Relaxed structures: F-43m InP(110) on R-3c AlF3(10-14)

4 cells of InP(110) on 3 of AlF3(10-14), with [1-10] along [3-2-1-1]; the film is strained by +1.9% and −0.2% in the plane and −0.4% along its normal. The learned potential PET-MAD placed the film on the substrate, for up to three pairs of terminations. DFT then relaxed up to 6 Å on each side of the interface, with the rest of the substrate held and the rest of the film rigid, and the same atoms of each slab alone.

The strained slab of F-43m InP(110) alone (44 In and 44 P atoms), relaxed in r2SCAN+rVV10:
88
Lattice="4.7951 6.9255 0 -9.5902 6.9255 0 0 0 34.56" pbc="T T F"
P -2.295 3.557 6.706
P -7.09 7.019 6.706
P 0.103 7.019 6.706
P -4.692 10.482 6.706
In -2.097 5.985 7.362
In -6.892 9.448 7.362
In 0.3 9.447 7.363
In -4.495 12.91 7.363
In -1.232 2.773 8.906
In -6.027 6.236 8.907
In 1.165 6.235 8.906
In -3.63 9.698 8.907
P 1.162 3.663 9.009
P -3.633 7.126 9.009
P 3.559 7.126 9.009
P -1.236 10.589 9.009
P -2.415 3.646 11.04
P -7.21 7.109 11.041
P -0.017 7.108 11.04
P -4.812 10.571 11.041
In -2.421 6.223 11.092
In -7.216 9.686 11.091
In -0.024 9.686 11.092
In -4.819 13.149 11.092
In -1.237 2.775 13.136
P 1.158 3.663 13.136
In -6.032 6.238 13.136
In 1.161 6.238 13.136
P -3.637 7.125 13.136
P 3.556 7.125 13.136
In -3.634 9.701 13.136
P -1.239 10.588 13.136
P -2.438 3.663 15.208
In -2.436 6.238 15.209
P -7.233 7.125 15.208
P -0.04 7.125 15.208
In -7.231 9.701 15.209
In -0.038 9.701 15.209
P -4.836 10.588 15.208
In -4.833 13.163 15.209
In -1.237 2.775 17.281
P 1.158 3.663 17.28
In -6.032 6.238 17.281
In 1.161 6.238 17.281
P -3.637 7.125 17.28
P 3.556 7.125 17.28
In -3.634 9.701 17.281
P -1.239 10.588 17.28
P -2.438 3.663 19.353
In -2.436 6.238 19.353
P -7.233 7.125 19.353
P -0.04 7.125 19.353
In -7.231 9.701 19.353
In -0.038 9.701 19.353
P -4.836 10.588 19.353
In -4.833 13.163 19.353
In -1.237 2.775 21.426
P 1.158 3.663 21.425
In -6.032 6.238 21.426
In 1.161 6.238 21.426
P -3.637 7.125 21.425
P 3.556 7.125 21.425
In -3.634 9.701 21.426
P -1.239 10.588 21.425
P -2.414 3.645 23.52
In -2.42 6.223 23.462
P -7.209 7.108 23.52
P -0.016 7.108 23.52
In -7.215 9.686 23.462
In -0.023 9.686 23.462
P -4.812 10.571 23.52
In -4.818 13.148 23.462
P 1.164 3.662 25.549
P -3.631 7.124 25.549
P 3.562 7.124 25.549
P -1.234 10.587 25.549
In -1.221 2.767 25.64
In -6.016 6.229 25.64
In 1.176 6.229 25.64
In -3.619 9.692 25.64
In -2.097 5.99 27.192
In -6.892 9.453 27.192
In 0.301 9.453 27.192
In -4.494 12.915 27.192
P -2.296 3.562 27.84
P -7.092 7.025 27.84
P 0.101 7.025 27.84
P -4.694 10.488 27.84

The interface (48 Al, 144 F, 44 In and 44 P atoms), relaxed in r2SCAN+rVV10:
280
Lattice="4.7951 6.9255 0 -9.5902 6.9255 0 0 0 56" pbc="T T F"
F -1.962 4.646 6.712
F 2.833 4.646 6.712
F -1.962 11.572 6.712
F -7.797 8.152 6.776
F -3.002 8.152 6.776
F 1.793 8.152 6.776
Al -2.4 4.486 8.284
Al 2.395 4.486 8.284
Al -7.208 7.962 8.298
Al -2.413 7.962 8.298
Al 2.382 7.962 8.298
Al -2.4 11.411 8.284
F -1.889 2.761 8.417
F -7.676 6.227 8.419
F -2.881 6.227 8.419
F 1.914 6.227 8.419
F -6.684 9.687 8.417
F -1.889 9.687 8.417
F -3.901 4.066 9.148
F 0.894 4.066 9.148
F -5.688 7.539 9.148
F -0.893 7.539 9.148
F 3.902 7.539 9.148
F -3.901 10.992 9.148
F -6.202 4.793 9.731
F -1.407 4.793 9.731
F -6.202 11.719 9.731
F -8.18 8.267 9.756
F -3.385 8.267 9.756
F 1.41 8.267 9.756
Al -0.012 0.867 10.718
F -0.501 2.601 10.748
Al -4.788 4.33 10.711
Al 0.008 4.33 10.711
F -4.29 6.068 10.735
F 0.505 6.068 10.735
Al -4.807 7.792 10.718
Al -0.012 7.792 10.718
F -5.296 9.527 10.748
F -0.501 9.527 10.748
Al -4.788 11.256 10.711
F -4.29 12.993 10.735
F -3.334 3.917 11.689
F 1.461 3.917 11.689
F -6.263 7.357 11.681
F -1.468 7.357 11.681
F 3.328 7.357 11.681
F -3.334 10.842 11.689
F -5.746 4.591 12.22
F -0.951 4.591 12.22
F -8.654 8.052 12.231
F -3.858 8.052 12.231
F 0.937 8.052 12.231
F -5.746 11.517 12.22
F -1.913 2.445 13.209
Al -2.398 4.176 13.209
Al 2.398 4.176 13.209
F -7.677 5.907 13.209
F -2.882 5.907 13.209
F 1.913 5.907 13.209
Al -7.193 7.639 13.209
Al -2.398 7.639 13.209
Al 2.398 7.639 13.209
F -6.708 9.37 13.209
F -1.913 9.37 13.209
Al -2.398 11.101 13.209
F -3.839 3.769 14.204
F 0.956 3.769 14.204
F -5.752 7.232 14.204
F -0.956 7.232 14.204
F 3.839 7.232 14.204
F -3.839 10.695 14.204
F -1.441 4.44 14.708
F -8.149 7.903 14.708
F -3.354 7.903 14.708
F 1.441 7.903 14.708
F -6.236 11.366 14.708
F -1.441 11.366 14.708
Al 0 0.571 15.703
F -0.484 2.302 15.703
Al -4.795 4.033 15.703
Al 0 4.033 15.703
F -4.311 5.765 15.703
F 0.485 5.765 15.703
Al -4.795 7.496 15.703
Al 0 7.496 15.703
F -5.28 9.227 15.703
F -0.484 9.228 15.703
Al -4.795 10.959 15.703
F -4.311 12.69 15.703
F -3.354 3.627 16.699
F 1.441 3.627 16.699
F -6.236 7.089 16.699
F -1.441 7.089 16.699
F 3.354 7.089 16.699
F -3.354 10.552 16.699
F -5.752 4.298 17.203
F -0.956 4.298 17.203
F -8.634 7.76 17.203
F -3.839 7.76 17.203
F 0.957 7.76 17.203
F -5.752 11.223 17.203
F -1.913 2.159 18.198
Al -2.398 3.891 18.198
Al 2.398 3.891 18.198
F -7.677 5.622 18.198
F -2.882 5.622 18.198
F 1.913 5.622 18.198
Al -7.193 7.354 18.198
Al -2.398 7.354 18.198
Al 2.398 7.354 18.198
F -6.708 9.085 18.198
F -1.913 9.085 18.198
Al -2.398 10.816 18.198
F -3.839 3.484 19.193
F 0.957 3.484 19.193
F -5.752 6.947 19.193
F -0.956 6.947 19.193
F 3.839 6.947 19.193
F -3.839 10.409 19.193
F -1.441 4.155 19.697
F -8.149 7.618 19.697
F -3.354 7.618 19.697
F 1.441 7.618 19.697
F -6.236 11.08 19.697
F -1.441 11.08 19.697
Al 0 0.285 20.692
F -0.484 2.017 20.692
Al -4.795 3.748 20.692
Al 0 3.748 20.692
F -4.311 5.479 20.692
F 0.484 5.479 20.692
Al -4.795 7.211 20.692
Al 0 7.211 20.692
F -5.28 8.942 20.692
F -0.485 8.942 20.692
Al -4.795 10.674 20.692
F -4.311 12.405 20.692
F -6.261 6.796 21.603
F 1.433 3.356 21.71
F 3.389 6.806 21.715
F -3.38 10.206 21.691
F -3.406 3.386 21.777
F -1.378 6.83 21.85
F -8.625 7.545 22.137
F -0.998 10.932 22.146
F -0.969 4.009 22.224
F -3.824 7.439 22.212
F 1.016 7.482 22.154
F -5.728 10.968 22.198
Al -7.201 7.077 23.06
F -6.703 8.829 23.136
F -2.923 12.27 23.079
F -1.936 1.913 23.209
Al -2.415 3.609 23.248
Al 2.437 3.654 23.187
F 1.885 5.343 23.176
Al 2.442 7.071 23.25
Al -2.436 10.547 23.159
F -2.834 5.352 23.335
Al -2.41 7.096 23.336
F -1.944 8.813 23.269
F -5.771 6.639 24.038
F 1.028 3.242 24.247
F 3.723 6.747 24.333
F -3.82 10.219 24.275
F -3.782 3.289 24.419
F -8.161 7.288 24.512
F -1.405 10.864 24.549
F -1.122 6.74 24.611
F 1.296 7.373 24.614
F -3.509 7.415 24.745
F -6.216 10.919 24.717
F -1.421 3.769 24.785
F -5.55 8.75 25.513
Al -5.055 7.04 25.619
Al 0.027 3.497 25.664
Al -4.956 3.614 25.761
F 0.54 5.196 25.764
F -4.456 5.325 25.751
Al -4.836 10.407 25.75
Al 0.176 6.992 25.923
F -0.329 8.757 25.917
F -4.323 12.192 25.923
F 0.331 1.763 26.032
Al -8.512 6.917 26.172
F -6.744 6.663 26.365
F -3.755 9.896 26.941
F -1.458 10.854 26.909
F 1.51 7.091 27.111
F -4.5 7.305 27.229
F -0.501 3.622 27.304
P -6.512 10.592 28.043
P -1.393 6.985 28.127
P -3.757 3.471 28.229
P -9.059 7.123 28.457
In 2.957 6.135 28.573
In -1.36 9.501 28.621
In -3.659 5.952 28.673
In 0.855 2.698 28.815
In -5.258 9.687 30.159
In -7.58 6.144 30.336
In -2.761 2.74 30.422
In -0.438 6.269 30.389
P -5.201 7.096 30.372
P -2.852 10.523 30.382
P 1.927 7.13 30.609
P -0.432 3.72 30.666
P -6.344 10.52 32.412
P -4.049 3.649 32.471
In -4.061 6.232 32.5
P -8.772 7.072 32.452
P -1.661 7.113 32.484
In -1.657 9.678 32.499
In 0.859 2.719 32.597
In 3.227 6.157 32.562
In -2.829 2.761 34.567
P -0.434 3.648 34.567
In -7.624 6.223 34.567
In -0.431 6.223 34.567
P -5.229 7.111 34.567
P 1.964 7.111 34.567
In -5.226 9.686 34.567
P -2.831 10.573 34.567
In 0.768 2.76 36.64
P -4.03 3.648 36.639
In -4.027 6.223 36.64
In 3.165 6.223 36.64
P -8.825 7.111 36.639
P -1.632 7.111 36.639
In -1.63 9.686 36.64
P -6.428 10.573 36.639
In -2.829 2.761 38.712
P -0.434 3.648 38.711
In -7.624 6.223 38.712
In -0.431 6.223 38.712
P -5.229 7.111 38.711
P 1.964 7.111 38.711
In -5.226 9.686 38.712
P -2.831 10.573 38.711
In 0.768 2.76 40.784
P -4.03 3.648 40.784
In -4.027 6.223 40.784
In 3.165 6.223 40.784
P -8.825 7.111 40.784
P -1.632 7.111 40.784
In -1.63 9.686 40.784
P -6.428 10.573 40.784
In -2.829 2.761 42.856
P -0.434 3.648 42.856
In -7.624 6.223 42.856
In -0.431 6.223 42.856
P -5.229 7.111 42.856
P 1.964 7.111 42.856
In -5.226 9.686 42.856
P -2.831 10.573 42.856
In 0.783 2.745 44.893
In -4.012 6.208 44.893
In 3.181 6.208 44.893
In -1.615 9.671 44.893
P -4.006 3.631 44.951
P -8.801 7.094 44.951
P -1.608 7.094 44.951
P -6.403 10.556 44.951
P -0.428 3.647 46.98
P -5.223 7.11 46.98
P 1.97 7.11 46.98
P -2.826 10.572 46.98
In -2.813 2.752 47.071
In -7.608 6.215 47.071
In -0.415 6.215 47.071
In -5.21 9.678 47.071
In 1.107 2.513 48.622
In -3.688 5.975 48.622
In 3.504 5.975 48.622
In -1.291 9.438 48.622
P -3.888 3.548 49.271
P -8.683 7.011 49.271
P -1.491 7.011 49.271
P -6.286 10.473 49.271
